Relaxed structures: Cmcm ZrGe2(021) on P63/mcm Zr5Al3C(10-10)

3 cells of ZrGe2(021) on 2 of Zr5Al3C(10-10), with [3-12] along [1-213]; the film is strained by −1.7% and −1.8% in the plane and +1.4% along its normal. The learned potential PET-MAD placed the film on the substrate, for up to three pairs of terminations. DFT then relaxed up to 6 Å on each side of the interface, with the rest of the substrate held and the rest of the film rigid, and the same atoms of each slab alone.

The interface (24 Al, 8 C, 48 Ge and 64 Zr atoms), relaxed in r2SCAN+rVV10:
144
Lattice="5.6168 8.2969 0 -5.6168 8.2969 0 0 0 40.32" pbc="T T F"
Al 1.403 2.499 6.755
Al -1.407 5.797 6.76
Al 1.403 10.796 6.755
Al -1.407 14.094 6.76
Zr -5.61 8.296 7.257
Zr -2.811 8.298 7.253
Zr 0.006 8.296 7.257
Zr 2.806 8.298 7.253
Zr -1.401 3.215 8.077
Zr 1.41 5.079 8.077
Zr -1.401 11.512 8.077
Zr 1.41 13.376 8.077
Zr 1.406 2.278 9.626
Zr -1.4 6.014 9.627
Al -4.21 7.496 9.62
Al 1.407 7.496 9.62
Al -1.405 9.095 9.617
Al 4.211 9.095 9.617
Zr 1.406 10.575 9.626
Zr -1.4 14.311 9.627
C -2.807 4.147 9.657
C 0.001 4.146 9.659
C -2.807 12.444 9.657
C 0.001 12.443 9.659
Zr -1.403 3.213 11.251
Zr 1.407 5.08 11.251
Zr -1.403 11.51 11.251
Zr 1.407 13.377 11.251
Zr 0 0 12.019
Zr -2.808 8.297 12.019
Zr 0 8.297 12.019
Zr 2.808 8.297 12.019
Al 1.404 2.486 12.503
Al -1.404 5.811 12.503
Al 1.404 10.783 12.503
Al -1.404 14.108 12.503
Al -4.213 6.635 13.93
Al 1.404 6.635 13.93
Al -1.404 9.959 13.93
Al 4.213 9.959 13.93
Zr -2.808 4.148 14.414
Zr 0 4.148 14.414
Zr 2.808 4.148 14.414
Zr 0 12.445 14.414
Zr -1.412 7.386 15.223
Zr 4.221 7.386 15.223
Zr -4.213 9.235 15.208
Zr 1.404 9.219 15.203
Al 1.404 3.37 16.801
Al -1.364 4.991 16.791
Zr -4.213 6.499 16.826
C -0.006 8.263 16.795
C 2.813 8.263 16.795
Zr -1.377 10.18 16.79
Zr 4.184 10.18 16.79
Al 1.404 11.627 16.827
Al -1.445 13.288 16.792
C -0.012 0.064 16.856
Zr 1.404 6.407 16.859
C -2.797 8.36 16.855
Zr 1.403 9.135 18.366
Zr -4.212 9.344 18.386
Zr -1.374 7.395 18.451
Zr 4.182 7.396 18.451
Zr -0.053 4.041 19.194
Zr -2.835 4.402 19.153
Zr -2.758 12.338 19.193
Zr 0.025 12.698 19.153
Al -4.214 6.887 19.583
Al -0.886 10.11 19.57
Al 3.69 10.111 19.57
Al 1.404 6.629 19.885
Ge 1.402 10.572 20.756
Ge -0.053 1.931 20.968
Ge -0.841 5.806 21.013
Ge 3.648 5.806 21.012
Ge -2.758 10.23 20.969
Ge 1.403 13.739 21.509
Zr -0.45 8.46 21.973
Zr 3.256 8.46 21.973
Zr -4.214 8.289 22.206
Zr -2.204 3.62 22.278
Zr 1.402 3.899 22.275
Zr -0.607 11.917 22.279
Ge 1.403 6.539 22.911
Ge -2.294 6.431 23.004
Ge -0.518 14.728 23.004
Ge 1.403 9.922 23.326
Ge -0.462 1.546 23.431
Ge -2.349 9.842 23.432
Ge -0.433 3.948 24.303
Ge -2.379 12.245 24.303
Ge 1.403 12.242 24.263
Ge -0.429 7.332 24.663
Ge 3.235 7.332 24.663
Ge -4.214 7.28 24.785
Zr -4.214 10.054 25.427
Zr -0.463 10.081 25.414
Zr 3.268 10.081 25.414
Zr -2.329 5.379 25.693
Zr 1.403 5.411 25.712
Zr -0.482 13.676 25.693
Ge -2.342 8.143 26.411
Ge 1.403 8.143 26.411
Ge 5.148 8.143 26.411
Ge -0.47 3.22 26.805
Ge -2.342 11.516 26.805
Ge 1.402 11.516 26.805
Ge -0.47 5.588 27.717
Ge 3.275 5.588 27.717
Ge 1.403 13.885 27.717
Ge -4.214 8.961 28.111
Ge -0.469 8.961 28.111
Ge 3.275 8.961 28.111
Zr 1.401 3.411 28.804
Zr -0.472 11.708 28.804
Zr 3.273 11.708 28.804
Zr -2.343 7.041 29.054
Zr 1.402 7.041 29.054
Zr -0.47 15.338 29.054
Ge -0.469 1.493 29.811
Ge -2.342 9.79 29.811
Ge 1.403 9.79 29.811
Ge -0.471 4.769 30.276
Ge -2.344 13.066 30.276
Ge 1.401 13.066 30.276
Ge -4.215 7.167 31.094
Ge -0.471 7.167 31.094
Ge 3.274 7.167 31.094
Ge 1.406 2.396 31.653
Ge -0.467 10.693 31.653
Ge 3.278 10.693 31.653
Zr -2.344 5.171 32.258
Zr 1.401 5.171 32.258
Zr -0.472 13.468 32.258
Zr -2.342 8.71 32.44
Zr 1.403 8.71 32.44
Zr 5.147 8.71 32.44
Ge -0.467 3.099 33.281
Ge -2.339 11.396 33.281
Ge 1.405 11.396 33.281
Ge -4.213 6.931 33.588
Ge -0.469 6.931 33.588
Ge 3.276 6.931 33.588

The strained slab of Cmcm ZrGe2(021) alone (48 Ge and 24 Zr atoms), relaxed in r2SCAN+rVV10:
72
Lattice="5.6168 8.2969 0 -5.6168 8.2969 0 0 0 25.92" pbc="T T F"
Ge -0.472 1.945 6.654
Ge -2.344 10.242 6.654
Ge 1.4 10.242 6.654
Ge -0.471 5.755 6.922
Ge 3.274 5.756 6.922
Ge 1.401 14.053 6.922
Zr -4.216 8.444 7.787
Zr -0.471 8.444 7.787
Zr 3.273 8.444 7.787
Zr -2.344 3.663 7.98
Zr 1.401 3.663 7.98
Zr -0.472 11.96 7.98
Ge -2.344 6.453 8.576
Ge 1.401 6.453 8.575
Ge -0.471 14.75 8.576
Ge -0.472 1.685 9.118
Ge -2.344 9.982 9.118
Ge 1.401 9.982 9.118
Ge -0.472 4.057 9.959
Ge -2.344 12.354 9.959
Ge 1.401 12.354 9.959
Ge -4.216 7.348 10.401
Ge -0.472 7.347 10.401
Ge 3.273 7.348 10.401
Zr -4.216 10.102 11.139
Zr -0.472 10.102 11.139
Zr 3.273 10.102 11.139
Zr -2.344 5.427 11.412
Zr 1.401 5.427 11.412
Zr -0.472 13.724 11.412
Ge -2.344 8.174 12.11
Ge 1.401 8.174 12.11
Ge 5.145 8.174 12.11
Ge -0.472 3.251 12.504
Ge -2.344 11.548 12.504
Ge 1.4 11.548 12.504
Ge -0.472 5.62 13.416
Ge 3.273 5.62 13.416
Ge 1.4 13.917 13.416
Ge -4.216 8.993 13.811
Ge -0.471 8.993 13.811
Ge 3.273 8.993 13.811
Zr 1.399 3.443 14.503
Zr -0.474 11.739 14.503
Zr 3.271 11.739 14.503
Zr -2.345 7.072 14.753
Zr 1.4 7.072 14.753
Zr -0.473 15.369 14.753
Ge -0.471 1.524 15.511
Ge -2.344 9.821 15.511
Ge 1.401 9.821 15.511
Ge -0.474 4.8 15.975
Ge -2.346 13.097 15.975
Ge 1.399 13.097 15.975
Ge -4.218 7.199 16.794
Ge -0.473 7.199 16.794
Ge 3.272 7.199 16.794
Ge 1.403 2.427 17.352
Ge -0.469 10.724 17.352
Ge 3.276 10.724 17.352
Zr -2.346 5.202 17.957
Zr 1.399 5.202 17.957
Zr -0.474 13.499 17.957
Zr -2.344 8.741 18.139
Zr 1.401 8.741 18.139
Zr 5.145 8.741 18.139
Ge -0.469 3.13 18.98
Ge -2.341 11.427 18.98
Ge 1.403 11.427 18.98
Ge -4.216 6.963 19.287
Ge -0.471 6.963 19.287
Ge 3.274 6.963 19.287
